Relaxed point defects in CaBeZnAs2 (P-3m1)

Each is one defect in a periodic cell, named by the atoms that it adds and removes. Nearby atoms may have rearranged, and its site needn't be the most stable one. Unless it was free, the lattice is the bulk crystal's, which may come from another functional.

One As vacancy (As27Be14Ca14Zn14, charge +3), relaxed in r2SCAN+rVV10:
69
Lattice="-8.0179 -6.9437 0 -10.0224 3.4719 0 0 0 -13.7187" pbc="T T T"
Be -12.068 -4.577 -12.887
Be -10.084 -1.169 -12.874
Be -5.95 -1.161 -12.881
Be -1.974 -1.205 -12.876
Be -14.009 -1.107 -12.876
Be -8.053 2.249 -12.883
Be -8.025 -4.627 -12.603
As -9.98 -5.748 -12.321
As -8.014 -2.36 -12.306
As -16.085 -2.28 -12.323
As -6.01 1.162 -12.266
As -12.05 -2.294 -12.231
As -3.98 -2.296 -12.229
As -10.022 1.138 -12.231
Ca -14.047 -3.478 -10.365
Ca -8.01 -0.003 -10.364
Ca -4.013 0.012 -10.362
Ca -10.07 -3.451 -10.345
Ca -5.971 -3.452 -10.345
Ca -12.03 0.001 -10.342
Ca -10.026 3.425 -10.343
As -12.035 -4.633 -8.561
As -8.017 -4.627 -8.606
As -14.04 -1.16 -8.557
As -10.01 -1.156 -8.559
As -6.016 -1.154 -8.562
As -2.013 -1.144 -8.562
As -8.02 2.312 -8.564
Zn -10.015 -5.768 -7.77
Zn -16.044 -2.312 -7.768
Zn -12.025 -2.302 -7.782
Zn -8.007 -2.318 -7.762
Zn -4.007 -2.3 -7.772
Zn -10.029 1.166 -7.774
Zn -6.016 1.16 -7.752
Zn -12.026 -4.639 -5.982
Zn -8.01 -4.64 -6.021
Zn -14.052 -1.156 -5.989
Zn -10.012 -1.193 -5.987
Zn -6.014 -1.172 -5.978
Zn -1.984 -1.144 -5.991
Zn -8.019 2.31 -5.982
As -12.045 -2.307 -5.191
As -3.982 -2.299 -5.187
As -10.016 1.132 -5.188
As -6.012 1.155 -5.18
As -9.997 -5.767 -5.144
As -16.055 -2.311 -5.14
As -8.007 -2.349 -5.133
Ca -14.044 -3.482 -3.404
Ca -10.102 -3.42 -3.428
Ca -5.904 -3.432 -3.436
Ca -12.02 0.008 -3.398
Ca -7.997 -0.009 -3.4
Ca -4.007 0.022 -3.404
Ca -10.03 3.378 -3.435
As -12.044 -4.631 -1.502
As -13.989 -1.186 -1.49
As -6.007 -1.174 -1.494
As -2.051 -1.17 -1.489
As -10.031 -1.114 -1.483
As -8.012 2.297 -1.494
Be -4.047 -2.362 -0.781
Be -11.982 -2.303 -0.788
Be -6.009 1.145 -0.848
Be -10.049 1.221 -0.78
Be -15.494 -2.63 -0.682
Be -8.024 -1.707 -0.678
Be -2.544 0.857 -0.687

One As vacancy (As27Be14Ca14Zn14, charge -3), loosely relaxed in r2SCAN+rVV10:
69
Lattice="-8.0179 -6.9437 0 -10.0224 3.4719 0 0 0 -13.7187" pbc="T T T"
Be -12.065 -4.663 -12.87
Be -14.074 -1.181 -12.872
Be -10.062 -1.181 -12.887
Be -6.048 -1.19 -12.872
Be -2.074 -1.2 -12.867
Be -8.042 2.271 -12.862
Be -8.051 -4.676 -12.847
As -10.066 -5.819 -12.262
As -8.048 -2.316 -12.263
As -16.036 -2.352 -12.239
As -12.078 -2.305 -12.233
As -4.08 -2.348 -12.201
As -10.063 1.114 -12.228
As -6.044 1.133 -12.209
Ca -10.071 -3.437 -10.433
Ca -10.021 3.399 -10.405
Ca -6.239 -3.609 -10.258
Ca -14.017 -3.52 -10.291
Ca -8.062 -0.05 -10.315
Ca -12.119 0.02 -10.273
Ca -4.036 -0.031 -10.326
Zn -8.39 -4.815 -8.604
As -11.8 -4.718 -8.516
As -6.097 -1.258 -8.504
As -14.199 -1.212 -8.494
As -10.125 -1.137 -8.529
As -2.016 -1 -8.525
As -7.969 2.226 -8.528
Zn -8.199 -2.566 -7.815
Zn -16.4 -2.368 -7.813
Zn -12.129 -2.398 -7.82
Zn -3.968 -2.319 -7.818
Zn -5.888 1.116 -7.806
Zn -10.097 1.186 -7.811
Zn -8.007 -4.64 -6.122
Zn -11.886 -4.688 -6.009
Zn -9.994 -1.162 -5.965
Zn -2.015 -1.016 -6.021
Zn -7.988 2.341 -5.959
Zn -14.071 -1.189 -5.94
Zn -6.06 -1.173 -5.946
As -12.02 -2.324 -5.168
As -3.997 -2.297 -5.173
As -10.028 1.185 -5.171
As -5.965 1.176 -5.17
As -16.029 -2.318 -5.053
As -8.022 -2.305 -5.066
As -9.945 -5.746 -5.05
Ca -14.02 -3.475 -3.352
Ca -6.027 -3.47 -3.362
Ca -12.027 0.008 -3.391
Ca -8.012 0.028 -3.372
Ca -3.968 0.018 -3.367
Ca -8.014 -6.929 -3.322
Ca -10.011 -3.475 -3.333
As -12.049 -4.63 -1.451
As -14.037 -1.156 -1.47
As -10.043 -1.152 -1.474
As -6.014 -1.152 -1.465
As -2.02 -1.182 -1.454
As -8.02 -4.629 -1.433
As -8.024 2.299 -1.447
Be -10.041 -5.786 -0.828
Be -16.029 -2.305 -0.824
Be -12.045 -2.291 -0.825
Be -8.019 -2.29 -0.841
Be -4.018 -2.313 -0.799
Be -10.036 1.157 -0.817
Be -6.018 1.16 -0.808

One As vacancy (As27Be14Ca14Zn14, charge +1), relaxed in r2SCAN+rVV10:
69
Lattice="-8.0179 -6.9437 0 -10.0224 3.4719 0 0 0 -13.7187" pbc="T T T"
Be -12.036 -4.648 -12.886
Be -8.017 -4.649 -12.884
Be -14.029 -1.168 -12.893
Be -10.022 -1.176 -12.888
Be -6.012 -1.162 -12.887
Be -1.999 -1.177 -12.89
Be -8.011 2.291 -12.884
As -12.028 -2.307 -12.251
As -3.996 -2.313 -12.251
As -10.01 -5.794 -12.226
As -16.032 -2.316 -12.228
As -8.016 -2.321 -12.227
As -10.016 1.143 -12.246
As -6.013 1.155 -12.231
Ca -10.062 -3.457 -10.451
Ca -5.973 -3.448 -10.453
Ca -14.011 -3.468 -10.383
Ca -12.031 0.006 -10.379
Ca -8.029 -0.002 -10.373
Ca -4.006 -0.01 -10.389
Ca -10.007 3.421 -10.445
As -10.046 -1.23 -8.554
As -6.055 -1.222 -8.553
As -14.114 -1.123 -8.55
As -8.003 2.386 -8.554
As -11.932 -4.669 -8.55
As -1.952 -1.087 -8.549
Zn -9.803 -5.677 -7.751
Zn -8.048 -2.494 -7.738
Zn -12.099 -2.334 -7.749
Zn -3.987 -2.271 -7.728
Zn -16.197 -2.209 -7.741
Zn -9.979 1.141 -7.749
Zn -5.985 1.134 -7.742
Zn -8.011 -4.636 -6.208
Zn -11.999 -4.649 -5.961
Zn -14.037 -1.169 -5.952
Zn -10.027 -1.168 -5.964
Zn -6.027 -1.177 -5.954
Zn -2.007 -1.15 -5.958
Zn -8.009 2.318 -5.964
As -9.966 -5.758 -5.182
As -8.024 -2.363 -5.193
As -16.073 -2.291 -5.189
As -12.03 -2.321 -5.155
As -10.013 1.156 -5.163
As -6.001 1.158 -5.167
As -4.003 -2.31 -5.146
Ca -8.015 -6.931 -3.323
Ca -14.044 -3.466 -3.331
Ca -10.014 -3.48 -3.321
Ca -6.026 -3.476 -3.327
Ca -12.018 0.004 -3.326
Ca -8.014 -0.001 -3.332
Ca -3.993 0.013 -3.331
As -12.031 -4.627 -1.467
As -8.022 -4.627 -1.462
As -14.04 -1.155 -1.472
As -10.017 -1.156 -1.474
As -6.019 -1.154 -1.47
As -2.004 -1.153 -1.467
As -8.021 2.317 -1.469
Be -10.012 -5.765 -0.832
Be -16.042 -2.294 -0.836
Be -12.023 -2.298 -0.847
Be -8.015 -2.307 -0.835
Be -4.01 -2.298 -0.847
Be -10.017 1.174 -0.844
Be -6.013 1.172 -0.828

One As vacancy (As27Be14Ca14Zn14, charge -1), loosely relaxed in r2SCAN+rVV10:
69
Lattice="-8.0179 -6.9437 0 -10.0224 3.4719 0 0 0 -13.7187" pbc="T T T"
Be -12.034 -4.668 -12.873
Be -8.017 -4.684 -12.874
Be -14.041 -1.193 -12.873
Be -10.037 -1.195 -12.882
Be -6.008 -1.19 -12.875
Be -2.014 -1.204 -12.874
Be -8.012 2.265 -12.866
As -10.016 -5.817 -12.219
As -16.025 -2.351 -12.221
As -12.039 -2.327 -12.237
As -8.018 -2.345 -12.236
As -4.023 -2.345 -12.229
As -10.027 1.1 -12.243
As -6.012 1.127 -12.222
Ca -6.058 -3.52 -10.37
Ca -10.056 -3.45 -10.425
Ca -10.006 3.345 -10.427
Ca -13.984 -3.523 -10.342
Ca -8.033 -0.064 -10.345
Ca -4.031 -0.056 -10.349
Ca -12.083 -0.009 -10.323
As -7.939 2.241 -8.564
As -11.77 -4.734 -8.5
As -6.128 -1.302 -8.49
As -14.238 -1.224 -8.519
As -10.099 -1.2 -8.523
As -1.989 -1.039 -8.521
Zn -9.161 -5.339 -7.982
Zn -16.601 -2.299 -8.021
Zn -12.147 -2.383 -7.806
Zn -3.995 -2.33 -7.812
Zn -5.903 1.073 -7.8
Zn -10.033 1.158 -7.811
Zn -8.238 -2.689 -7.75
Zn -11.948 -4.641 -5.98
Zn -6.052 -1.162 -5.954
Zn -14.053 -1.141 -5.987
Zn -10.008 -1.138 -5.959
Zn -1.999 -1.078 -6.002
Zn -7.988 2.349 -6.02
Zn -8.003 -4.441 -5.913
As -16.076 -2.263 -5.264
As -9.943 -5.722 -5.194
As -12.028 -2.29 -5.178
As -3.991 -2.276 -5.17
As -10.008 1.202 -5.181
As -5.979 1.192 -5.182
As -8.029 -2.211 -5.009
Ca -14.04 -3.437 -3.376
Ca -12.014 0.023 -3.366
Ca -3.968 0.035 -3.366
Ca -8.011 -6.91 -3.343
Ca -10.028 -3.456 -3.32
Ca -6.003 -3.456 -3.339
Ca -8.002 0.082 -3.313
As -12.031 -4.616 -1.464
As -8.012 -4.617 -1.454
As -14.03 -1.143 -1.469
As -10.021 -1.145 -1.466
As -6.004 -1.14 -1.462
As -2.001 -1.147 -1.463
As -8.013 2.342 -1.454
Be -10.007 -5.759 -0.819
Be -16.03 -2.281 -0.82
Be -12.023 -2.286 -0.835
Be -8.008 -2.294 -0.842
Be -4.004 -2.289 -0.828
Be -10.019 1.179 -0.834
Be -6 1.181 -0.82

One Zn vacancy (As28Be14Ca14Zn13, charge -2), loosely relaxed in r2SCAN+rVV10:
69
Lattice="-8.0179 -6.9437 0 -10.0224 3.4719 0 0 0 -13.7187" pbc="T T T"
Be -12.027 -4.643 -12.904
Be -8.013 -4.642 -12.882
Be -14.025 -1.172 -12.9
Be -10.019 -1.167 -12.897
Be -6.009 -1.168 -12.904
Be -2.003 -1.171 -12.898
Be -8.01 2.297 -12.904
As -10.024 -5.79 -12.261
As -16.017 -2.323 -12.26
As -12.02 -2.31 -12.252
As -8.008 -2.302 -12.259
As -3.995 -2.313 -12.252
As -10.015 1.156 -12.251
As -6.004 1.157 -12.249
Ca -18.037 -3.47 -10.378
Ca -10.014 -3.479 -10.378
Ca -6.014 -3.478 -10.379
Ca -14.028 -3.474 -10.348
Ca -12.024 0.003 -10.337
Ca -8.02 0 -10.349
Ca -4.006 -0.001 -10.349
As -8.012 -4.631 -8.693
As -12.006 -4.635 -8.543
As -14.056 -1.16 -8.546
As -10.004 -1.169 -8.548
As -6.037 -1.169 -8.545
As -2.003 -1.123 -8.546
As -8.018 2.333 -8.545
Zn -9.901 -5.697 -7.66
Zn -8.021 -2.45 -7.661
Zn -12.031 -2.294 -7.749
Zn -4.004 -2.298 -7.747
Zn -16.151 -2.245 -7.659
Zn -10.027 1.162 -7.749
Zn -6.005 1.161 -7.747
Zn -11.986 -4.676 -5.91
Zn -14.072 -1.218 -5.913
Zn -9.964 -1.167 -5.919
Zn -6.072 -1.19 -5.913
Zn -2.027 -1.095 -5.913
Zn -8.003 2.359 -5.916
As -9.949 -5.738 -5.169
As -8.024 -2.397 -5.164
As -16.101 -2.281 -5.167
As -12.011 -2.312 -5.163
As -4.008 -2.327 -5.164
As -10.027 1.172 -5.164
As -6.008 1.151 -5.159
Ca -8.014 -6.903 -3.384
Ca -14.054 -3.456 -3.397
Ca -9.988 -3.488 -3.378
Ca -6.043 -3.484 -3.384
Ca -12.018 0.007 -3.361
Ca -8.02 -0.029 -3.396
Ca -3.973 0.015 -3.398
As -12.037 -4.624 -1.494
As -8.019 -4.629 -1.461
As -14.035 -1.155 -1.491
As -10.026 -1.159 -1.487
As -6.008 -1.155 -1.495
As -2.003 -1.158 -1.488
As -8.021 2.303 -1.495
Be -6.01 1.169 -0.852
Be -10.028 -5.771 -0.846
Be -16.031 -2.311 -0.847
Be -12.027 -2.302 -0.848
Be -8.009 -2.295 -0.845
Be -4.006 -2.297 -0.848
Be -10.017 1.17 -0.847

One interstitial Ca atom (As28Be14Ca15Zn14, charge +2), relaxed in r2SCAN+rVV10:
71
Lattice="-8.0179 -6.9437 0 -10.0224 3.4719 0 0 0 -13.7187" pbc="T T T"
Ca -0.001 0 -13.693
Be -12.063 -4.59 -12.884
Be -13.98 -1.157 -12.887
Be -10.047 -1.218 -12.886
Be -6.012 -1.163 -12.879
Be -8.024 -4.38 -12.827
Be -2.225 -1.29 -12.825
Be -7.802 2.173 -12.828
As -10.074 -5.733 -12.229
As -15.968 -2.282 -12.232
As -12.029 -2.31 -12.224
As -4.071 -2.345 -12.193
As -8.019 -2.237 -12.196
As -10.026 1.095 -12.223
As -5.943 1.123 -12.194
Ca -8.018 -6.943 -10.263
Ca -14.012 -3.473 -10.329
Ca -6.03 -3.468 -10.309
Ca -10.037 -3.446 -10.326
Ca -12.045 -0.022 -10.327
Ca -8.01 0.01 -10.307
Ca -4.008 -0.011 -10.306
As -12.023 -4.626 -8.543
As -8.024 -4.621 -8.545
As -14.042 -1.156 -8.543
As -6.015 -1.153 -8.538
As -2.007 -1.158 -8.545
As -10.027 -1.145 -8.545
As -8.015 2.32 -8.544
Zn -10.018 -5.776 -7.738
Zn -16.04 -2.306 -7.737
Zn -12.028 -2.299 -7.739
Zn -8.022 -2.299 -7.735
Zn -4.01 -2.306 -7.733
Zn -10.022 1.17 -7.739
Zn -6.006 1.168 -7.733
Zn -12.038 -4.638 -5.968
Zn -8.02 -4.64 -5.96
Zn -14.031 -1.163 -5.967
Zn -10.022 -1.17 -5.969
Zn -6.018 -1.171 -5.962
Zn -2.003 -1.159 -5.96
Zn -8.026 2.306 -5.959
As -12.027 -2.317 -5.159
As -8.019 -2.325 -5.151
As -4.002 -2.312 -5.152
As -6.02 1.156 -5.152
As -10.028 -5.786 -5.147
As -16.034 -2.312 -5.148
As -10.021 1.15 -5.149
Ca -14.036 -3.46 -3.381
Ca -10.034 -3.478 -3.381
Ca -5.998 -3.448 -3.36
Ca -12.014 -0.002 -3.378
Ca -8.008 -0.024 -3.361
Ca -4.032 0.005 -3.357
Ca -0.001 0 -3.425
As -12.098 -4.593 -1.487
As -8.02 -4.568 -1.459
As -10.026 -1.234 -1.486
As -6.015 -1.16 -1.458
As -2.07 -1.19 -1.451
As -13.974 -1.123 -1.489
As -7.972 2.266 -1.452
Be -10.227 -5.635 -0.862
Be -15.825 -2.184 -0.864
Be -10.025 0.915 -0.863
Be -12.032 -2.308 -0.802
Be -4.064 -2.314 -0.792
Be -7.999 -2.247 -0.793
Be -5.978 1.121 -0.794

One interstitial Zn atom (As28Be14Ca14Zn15, charge +2), relaxed in r2SCAN+rVV10:
71
Lattice="-8.0179 -6.9437 0 -10.0224 3.4719 0 0 0 -13.7187" pbc="T T T"
Zn -8.014 -6.939 -13.701
Be -12.048 -4.616 -12.918
Be -13.99 -1.17 -12.914
Be -10.038 -1.218 -12.912
Be -6.015 -1.17 -12.87
Be -8.02 -4.506 -12.827
Be -2.1 -1.256 -12.838
Be -7.917 2.228 -12.831
As -10.001 -5.791 -12.234
As -16.042 -2.316 -12.23
As -12.016 -2.32 -12.236
As -8.021 -2.274 -12.204
As -4.03 -2.344 -12.205
As -5.971 1.142 -12.202
As -10.017 1.159 -12.233
Ca -14.015 -3.481 -10.335
Ca -10.024 -3.459 -10.332
Ca -6.028 -3.466 -10.317
Ca -12.042 -0.017 -10.333
Ca -8.006 0.006 -10.316
Ca -4.007 -0.019 -10.32
Ca -10.021 3.467 -10.293
As -12.022 -4.633 -8.555
As -14.04 -1.159 -8.553
As -10.023 -1.149 -8.552
As -8.013 2.311 -8.551
As -8.017 -4.626 -8.549
As -6.014 -1.155 -8.535
As -2.009 -1.158 -8.55
Zn -10.016 -5.777 -7.743
Zn -16.035 -2.314 -7.741
Zn -12.027 -2.304 -7.745
Zn -8.019 -2.306 -7.738
Zn -4.008 -2.308 -7.737
Zn -10.022 1.169 -7.742
Zn -6.004 1.167 -7.737
Zn -12.039 -4.637 -5.97
Zn -8.021 -4.639 -5.966
Zn -14.033 -1.16 -5.968
Zn -10.026 -1.163 -5.969
Zn -6.021 -1.165 -5.951
Zn -2.007 -1.153 -5.966
Zn -8.026 2.307 -5.966
As -10.03 -5.781 -5.151
As -16.035 -2.311 -5.152
As -12.029 -2.315 -5.16
As -10.026 1.158 -5.154
As -8.024 -2.321 -5.148
As -4.003 -2.309 -5.147
As -6.021 1.164 -5.146
Ca -8.021 -6.935 -3.401
Ca -14.037 -3.451 -3.375
Ca -10.038 -3.474 -3.377
Ca -6.003 -3.452 -3.363
Ca -12.017 -0.004 -3.378
Ca -8.017 -0.011 -3.363
Ca -4.031 0.01 -3.36
As -12.072 -4.613 -1.488
As -8.026 -4.626 -1.458
As -10.024 -1.193 -1.486
As -2.002 -1.154 -1.462
As -14.012 -1.126 -1.486
As -6.028 -1.15 -1.455
As -8.039 2.323 -1.458
Be -10.127 -5.706 -0.862
Be -15.941 -2.216 -0.858
Be -10.025 1.043 -0.867
Be -12.028 -2.299 -0.82
Be -4.058 -2.305 -0.777
Be -8.006 -2.245 -0.777
Be -5.987 1.143 -0.771

As in place of one Be atom (As29Be13Ca14Zn14, charge +1), loosely relaxed in r2SCAN+rVV10:
70
Lattice="-8.0179 -6.9437 0 -10.0224 3.4719 0 0 0 -13.7187" pbc="T T T"
Be -12.072 -4.593 -12.93
Be -13.927 -1.173 -12.913
Be -2.033 -1.212 -12.915
Be -10.085 -1.072 -12.919
Be -5.94 -1.101 -12.915
Be -7.981 2.198 -12.913
As -7.997 -4.644 -12.711
As -10.229 -5.883 -12.259
As -15.818 -2.492 -12.256
As -11.991 -2.3 -12.255
As -4.01 -2.343 -12.254
As -8.03 -2.033 -12.271
As -10.044 1.192 -12.254
As -5.955 1.135 -12.24
Ca -5.995 -3.479 -10.401
Ca -10.031 -3.442 -10.38
Ca -12.029 0.004 -10.382
Ca -10.018 3.442 -10.364
Ca -13.961 -3.508 -10.33
Ca -4.048 -0.054 -10.318
Ca -8.028 0.078 -10.328
As -8.015 -4.621 -8.609
As -14.035 -1.156 -8.568
As -6.036 -1.174 -8.552
As -2.002 -1.151 -8.559
As -10.029 -1.148 -8.566
As -12 -4.639 -8.547
As -8.012 2.337 -8.545
Zn -9.996 -5.776 -7.745
Zn -16.04 -2.287 -7.746
Zn -12.026 -2.302 -7.744
Zn -8.042 -2.313 -7.746
Zn -4.008 -2.307 -7.746
Zn -10.021 1.169 -7.743
Zn -6.002 1.159 -7.745
Zn -12.023 -4.634 -5.961
Zn -8.014 -4.639 -5.967
Zn -14.036 -1.172 -5.971
Zn -10.028 -1.166 -5.97
Zn -6.033 -1.177 -5.963
Zn -2.009 -1.15 -5.965
Zn -8.028 2.306 -5.961
As -12.028 -2.315 -5.16
As -4.013 -2.316 -5.167
As -10.031 1.155 -5.163
As -6.013 1.154 -5.171
As -10.008 -5.776 -5.143
As -16.044 -2.315 -5.147
As -8.028 -2.332 -5.147
Ca -14.039 -3.476 -3.363
Ca -12.037 0.006 -3.362
Ca -8.021 -0.002 -3.364
Ca -4.015 0 -3.363
Ca -10.045 -3.453 -3.323
Ca -6 -3.466 -3.324
Ca -10.023 3.442 -3.321
As -12.063 -4.626 -1.503
As -14.019 -1.169 -1.493
As -2.038 -1.178 -1.495
As -10.049 -1.125 -1.501
As -6.01 -1.146 -1.497
As -8.014 2.278 -1.492
As -8.043 -4.643 -1.439
Be -10.163 -5.845 -0.872
Be -15.904 -2.408 -0.857
Be -8.039 -2.136 -0.857
Be -12.019 -2.296 -0.844
Be -4.024 -2.319 -0.843
Be -10.04 1.186 -0.842
Be -6.012 1.152 -0.841

As in place of one Zn atom (As29Be14Ca14Zn13, charge +1), relaxed in r2SCAN+rVV10:
70
Lattice="-8.0179 -6.9437 0 -10.0224 3.4719 0 0 0 -13.7187" pbc="T T T"
Be -12.022 -4.646 -12.871
Be -8.016 -4.643 -12.882
Be -14.03 -1.175 -12.887
Be -10.018 -1.17 -12.883
Be -6.012 -1.17 -12.872
Be -1.999 -1.17 -12.881
Be -8.01 2.3 -12.871
As -10.012 -5.791 -12.25
As -16.029 -2.316 -12.251
As -8.013 -2.313 -12.251
As -12.024 -2.313 -12.25
As -3.997 -2.315 -12.25
As -10.013 1.151 -12.245
As -6.003 1.157 -12.238
Ca -14.036 -3.469 -10.409
Ca -10.025 -3.465 -10.436
Ca -5.997 -3.471 -10.436
Ca -12.028 -0.003 -10.412
Ca -8.016 -0.005 -10.409
Ca -4 -0.004 -10.415
Ca -10.014 3.457 -10.429
As -8.01 -4.623 -8.7
As -12.033 -4.626 -8.584
As -6.004 -1.156 -8.58
As -2.008 -1.16 -8.575
As -14.03 -1.149 -8.562
As -10.032 -1.148 -8.572
As -8.014 2.3 -8.564
Zn -10.022 -5.779 -7.868
Zn -16.027 -2.32 -7.834
Zn -12.027 -2.303 -7.76
Zn -8.016 -2.291 -7.826
Zn -4.009 -2.3 -7.753
Zn -10.022 1.169 -7.755
Zn -6.003 1.153 -7.755
Zn -12.034 -4.616 -6.023
Zn -10.072 -1.162 -5.998
Zn -5.99 -1.173 -6.005
Zn -1.981 -1.186 -6.004
Zn -14.027 -1.131 -5.99
Zn -8.009 2.262 -5.983
As -8.017 -4.655 -5.916
As -10.061 -5.81 -5.111
As -15.994 -2.358 -5.102
As -12.047 -2.323 -5.146
As -8.031 -2.256 -5.127
As -3.997 -2.299 -5.143
As -5.983 1.142 -5.149
As -10.01 1.151 -5.143
Ca -13.998 -3.498 -3.268
Ca -10.039 -3.453 -3.273
Ca -5.996 -3.457 -3.28
Ca -12.023 0.004 -3.317
Ca -8.014 0.04 -3.269
Ca -4.033 -0.025 -3.257
Ca -10.024 3.449 -3.261
As -12.022 -4.635 -1.456
As -8.021 -4.628 -1.473
As -14.03 -1.16 -1.473
As -6.024 -1.161 -1.454
As -2.008 -1.166 -1.465
As -10.026 -1.15 -1.468
As -8.015 2.319 -1.455
Be -10.015 -5.78 -0.828
Be -16.03 -2.296 -0.831
Be -12.023 -2.295 -0.826
Be -8.024 -2.302 -0.829
Be -4.004 -2.312 -0.827
Be -10.024 1.166 -0.822
Be -6.01 1.169 -0.814
